Relaxed surfaces of IrSn2O6 (Cmmm)

Miller indices refer to the conventional cell with roughly a = 6.6 Å, b = 19.7 Å, c = 3.2 Å. A slab's termination, or an adsorbate's site, needn't be the most stable one. Unless it was free, the lattice is the bulk crystal's, which may come from another functional.

A (010) slab (2 Ir, 12 O and 4 Sn atoms), relaxed in RPBE:
18
Lattice="3.2364 0 0 0 6.7236 0 0 0 23.7142" pbc="T T F"
O 1.618 0 7.13
Sn 0 0 8.328
O 0 2.115 8.311
O 0 4.608 8.311
Sn 1.618 3.362 8.605
O 1.618 0 9.82
O 1.618 3.362 10.636
Ir 1.618 0 11.857
O 0 1.289 11.857
Ir 0 3.362 11.857
O 0 5.434 11.857
O 1.618 3.362 13.079
O 1.618 0 13.894
Sn 1.618 3.362 15.109
Sn 0 0 15.387
O 0 2.115 15.404
O 0 4.608 15.404
O 1.618 0 16.584

A (010) slab with O added as an adsorbate (4 Ir, 25 O and 8 Sn atoms), relaxed in RPBE with the first 24 atoms held:
37
Lattice="6.4727 0 0 0 6.7236 0 0 0 23.7142" pbc="T T F"
O 1.618 0 5.88
O 4.855 0 5.88
Sn 0 0 7.078
Sn 3.236 0 7.078
O 0 2.115 7.061
O 3.236 2.115 7.061
O 0 4.608 7.061
O 3.236 4.608 7.061
Sn 1.618 3.362 7.355
Sn 4.855 3.362 7.355
O 1.618 0 8.57
O 4.855 0 8.57
O 1.618 3.362 9.386
O 4.855 3.362 9.386
Ir 1.618 0 10.607
Ir 4.855 0 10.607
O 0 1.289 10.607
O 3.236 1.289 10.607
Ir 0 3.362 10.607
Ir 3.236 3.362 10.607
O 0 5.434 10.607
O 3.236 5.434 10.607
O 1.618 3.362 11.829
O 4.855 3.362 11.829
O 4.855 6.467 12.625
O 1.618 6.631 12.739
O 3.362 2.041 13.705
O 6.347 2.041 13.705
Sn 4.855 3.43 13.852
Sn 1.618 3.126 14.043
Sn 3.291 6.708 14.056
Sn 6.418 6.708 14.056
O 0.064 4.564 14.342
O 3.173 4.564 14.342
O 4.855 0.023 15.322
O 1.618 0.499 15.402
O 1.618 1.918 15.822

A (010) slab with Cl added as an adsorbate (1 Cl, 4 Ir, 24 O and 8 Sn atoms), relaxed in RPBE with the first 24 atoms held:
37
Lattice="6.4727 0 0 0 6.7236 0 0 0 23.7142" pbc="T T F"
O 1.618 0 5.88
O 4.855 0 5.88
Sn 0 0 7.078
Sn 3.236 0 7.078
O 0 2.115 7.061
O 3.236 2.115 7.061
O 0 4.608 7.061
O 3.236 4.608 7.061
Sn 1.618 3.362 7.355
Sn 4.855 3.362 7.355
O 1.618 0 8.57
O 4.855 0 8.57
O 1.618 3.362 9.386
O 4.855 3.362 9.386
Ir 1.618 0 10.607
Ir 4.855 0 10.607
O 0 1.289 10.607
O 3.236 1.289 10.607
Ir 0 3.362 10.607
Ir 3.236 3.362 10.607
O 0 5.434 10.607
O 3.236 5.434 10.607
O 1.618 3.362 11.829
O 4.855 3.362 11.829
O 1.618 0 12.581
O 4.855 0 12.596
Sn 4.855 3.362 13.858
O 3.249 2.099 14.036
O 6.46 2.099 14.036
O 3.249 4.624 14.036
O 6.46 4.624 14.036
Sn 3.245 0 14.128
Sn 6.464 0 14.128
Sn 1.618 3.362 14.41
O 1.618 0 15.282
O 4.855 0 15.311
Cl 1.618 3.362 16.755

A (010) slab with Cl added as an adsorbate (1 Cl, 4 Ir, 24 O and 8 Sn atoms), relaxed in RPBE with the first 24 atoms held:
37
Lattice="6.4727 0 0 0 6.7236 0 0 0 23.7142" pbc="T T F"
O 1.618 0 5.88
O 4.855 0 5.88
Sn 0 0 7.078
Sn 3.236 0 7.078
O 0 2.115 7.061
O 3.236 2.115 7.061
O 0 4.608 7.061
O 3.236 4.608 7.061
Sn 1.618 3.362 7.355
Sn 4.855 3.362 7.355
O 1.618 0 8.57
O 4.855 0 8.57
O 1.618 3.362 9.386
O 4.855 3.362 9.386
Ir 1.618 0 10.607
Ir 4.855 0 10.607
O 0 1.289 10.607
O 3.236 1.289 10.607
Ir 0 3.362 10.607
Ir 3.236 3.362 10.607
O 0 5.434 10.607
O 3.236 5.434 10.607
O 1.618 3.362 11.829
O 4.855 3.362 11.829
O 1.659 6.723 12.574
O 4.814 6.723 12.574
O 0 2.042 13.643
O 0 4.68 13.648
Sn 1.566 3.361 14.017
Sn 4.907 3.361 14.017
Sn 0 0 14.058
Sn 3.236 -0.001 14.139
O 3.236 2.114 14.137
O 3.236 4.608 14.138
O 1.59 0.002 15.273
O 4.883 0.002 15.273
Cl 0 3.36 16.248

A (010) slab (4 Ir, 24 O and 8 Sn atoms), relaxed in RPBE with the first 24 atoms held:
36
Lattice="6.4727 0 0 0 6.7236 0 0 0 23.7142" pbc="T T F"
O 1.618 0 5.88
O 4.855 0 5.88
Sn 0 0 7.078
Sn 3.236 0 7.078
O 0 2.115 7.061
O 3.236 2.115 7.061
O 0 4.608 7.061
O 3.236 4.608 7.061
Sn 1.618 3.362 7.355
Sn 4.855 3.362 7.355
O 1.618 0 8.57
O 4.855 0 8.57
O 1.618 3.362 9.386
O 4.855 3.362 9.386
Ir 1.618 0 10.607
Ir 4.855 0 10.607
O 0 1.289 10.607
O 3.236 1.289 10.607
Ir 0 3.362 10.607
Ir 3.236 3.362 10.607
O 0 5.434 10.607
O 3.236 5.434 10.607
O 1.618 3.362 11.829
O 4.855 3.362 11.829
O 1.618 0 12.645
O 4.855 0 12.644
Sn 1.618 3.362 13.859
Sn 4.855 3.362 13.859
Sn 0 0 14.139
Sn 3.236 0 14.139
O 0 2.115 14.155
O 3.236 2.115 14.155
O 0 4.608 14.155
O 3.236 4.608 14.155
O 1.618 0 15.337
O 4.855 0 15.335
